Relaxed structures: Hf2GaN

One point defect at a time was put into Hf2GaN: Hf vacancy; Ga interstitial; O interstitial. The perfect cell has 32 atoms. Its lattice was held, and the atoms relaxed.

A neutral Hf vacancy in Hf2GaN (P63/mmc), 32-atom cell, relaxed in r2SCAN:
{"group": "P3m1", "cell": {"a": 6.409, "c": 13.836}, "sites": [["Ga", "1a", 0, 0, 0.2527], ["Ga", "1c", "2/3", "1/3", 0.7488], ["Ga", "3d", 0.0119, 0.506, 0.2516], ["Ga", "3d", 0.1545, 0.309, 0.7455], ["Hf", "1a", 0, 0, 0.9114], ["Hf", "1c", "2/3", "1/3", 0.0942], ["Hf", "1c", "2/3", "1/3", 0.4023], ["Hf", "3d", 0.0011, 0.5005, 0.9075], ["Hf", "3d", 0.1634, 0.3269, 0.4155], ["Hf", "3d", 0.1669, 0.3338, 0.091], ["Hf", "3d", 0.5023, 0.0045, 0.5902], ["N", "1b", "1/3", "2/3", 0.0002], ["N", "1b", "1/3", "2/3", 0.5053], ["N", "3d", 0.3366, 0.1683, 0.9994], ["N", "3d", 0.3495, 0.1747, 0.4973]]}

A neutral Hf vacancy in Hf2GaN (P63/mmc), 32-atom cell, relaxed in PBEsol:
{"group": "P3m1", "cell": {"a": 6.369, "c": 13.779}, "sites": [["Ga", "1a", 0, 0, 0.2525], ["Ga", "1c", "2/3", "1/3", 0.7486], ["Ga", "3d", 0.0103, 0.5052, 0.2516], ["Ga", "3d", 0.1556, 0.3113, 0.7455], ["Hf", "1a", 0, 0, 0.9117], ["Hf", "1c", "2/3", "1/3", 0.0934], ["Hf", "1c", "2/3", "1/3", 0.4032], ["Hf", "3d", 0.0008, 0.5004, 0.9082], ["Hf", "3d", 0.1637, 0.3273, 0.4156], ["Hf", "3d", 0.1669, 0.3339, 0.0905], ["Hf", "3d", 0.5022, 0.0044, 0.5895], ["N", "1b", "1/3", "2/3", 0.0002], ["N", "1b", "1/3", "2/3", 0.5044], ["N", "3d", 0.3364, 0.1682, 0.9998], ["N", "3d", 0.3476, 0.1738, 0.4977]]}

A neutral Ga interstitial in Hf2GaN (P63/mmc), 32-atom cell, relaxed in r2SCAN:
{"group": "P-6", "cell": {"a": 6.409, "c": 13.836}, "sites": [["Ga", "1a", 0, 0, 0], ["Ga", "1d", "1/3", "2/3", 0.5], ["Ga", "1f", "2/3", "1/3", 0.5], ["Ga", "3j", 0.0053, 0.5043, 0], ["Ga", "3k", 0.0064, 0.7694, 0.5], ["Hf", "2g", 0, 0, 0.3301], ["Hf", "2i", "2/3", "1/3", 0.1552], ["Hf", "6l", 0.0012, 0.4978, 0.3418], ["Hf", "6l", 0.1663, 0.3338, 0.1559], ["N", "2h", "1/3", "2/3", 0.2447], ["N", "6l", 0.3409, 0.1725, 0.2458]]}

A neutral Ga interstitial in Hf2GaN (P63/mmc), 32-atom cell, relaxed in PBEsol:
{"group": "P-6", "cell": {"a": 6.369, "c": 13.779}, "sites": [["Ga", "1a", 0, 0, 0], ["Ga", "1d", "1/3", "2/3", 0.5], ["Ga", "1f", "2/3", "1/3", 0.5], ["Ga", "3j", 0.0036, 0.5037, 0], ["Ga", "3k", 0.0071, 0.7687, 0.5], ["Hf", "2g", 0, 0, 0.3306], ["Hf", "2i", "2/3", "1/3", 0.1559], ["Hf", "6l", 0.0007, 0.4973, 0.3409], ["Hf", "6l", 0.1663, 0.334, 0.1563], ["N", "2h", "1/3", "2/3", 0.2452], ["N", "6l", 0.3393, 0.1719, 0.2458]]}

A neutral O interstitial in Hf2GaN (P63/mmc), 32-atom cell, relaxed in r2SCAN:
33
Lattice="6.4086 0 0 -3.2043 5.55 0 0 0 13.8359" pbc="T T T"
N 3.2 0.006 0.035
N 6.387 0.006 0.035
N 1.589 2.796 0.035
N 4.794 2.786 0.077
Hf 1.589 0.936 1.286
Hf 4.794 0.929 1.302
Hf -0.007 3.714 1.302
Hf 3.186 3.714 1.302
Ga -0.005 1.857 3.439
Ga 3.184 1.857 3.439
Ga -1.615 4.645 3.439
Ga 1.589 4.636 3.449
Hf 1.589 0.936 5.586
Hf 4.794 0.933 5.593
Hf -0.01 3.712 5.593
Hf 3.189 3.712 5.593
N 4.794 2.786 6.81
N -0.006 0.015 6.864
N 3.185 0.015 6.864
N 1.589 2.778 6.864
Hf -0.049 1.882 8.095
Hf 3.228 1.882 8.095
Hf -1.615 4.594 8.095
Hf 1.589 4.636 8.137
O 1.589 0.936 8.964
Ga 4.794 0.981 10.38
Ga -0.052 3.688 10.38
Ga 3.231 3.688 10.38
Ga 1.59 0.936 10.766
Hf -0.047 1.881 12.634
Hf 3.226 1.881 12.634
Hf -1.615 4.596 12.634
Hf 1.589 4.636 12.563

A neutral O interstitial in Hf2GaN (P63/mmc), 32-atom cell, relaxed in PBEsol:
33
Lattice="6.3692 0 0 -3.1846 5.5159 0 0 0 13.779" pbc="T T T"
N 3.18 0.006 0.037
N 6.348 0.006 0.036
N 1.58 2.778 0.036
N 4.764 2.769 0.078
Hf 1.58 0.93 1.277
Hf 4.764 0.923 1.293
Hf -0.007 3.692 1.293
Hf 3.166 3.692 1.293
Ga -0.006 1.846 3.425
Ga 3.165 1.846 3.425
Ga -1.605 4.615 3.425
Ga 1.579 4.607 3.436
Hf 1.579 0.93 5.569
Hf 4.764 0.927 5.574
Hf -0.01 3.69 5.574
Hf 3.169 3.69 5.574
N 3.168 0.013 6.829
N 6.36 0.013 6.829
N 1.579 2.765 6.829
N 4.764 2.769 6.776
Hf -0.046 1.869 8.053
Hf 3.204 1.868 8.053
Hf -1.605 4.57 8.053
Hf 1.579 4.608 8.092
O 1.579 0.93 8.931
Ga 4.764 0.967 10.337
Ga -0.045 3.67 10.337
Ga 3.204 3.67 10.337
Ga 1.582 0.929 10.73
Hf 1.58 4.607 12.524
Hf -0.046 1.869 12.591
Hf 3.206 1.869 12.592
Hf -1.605 4.568 12.592
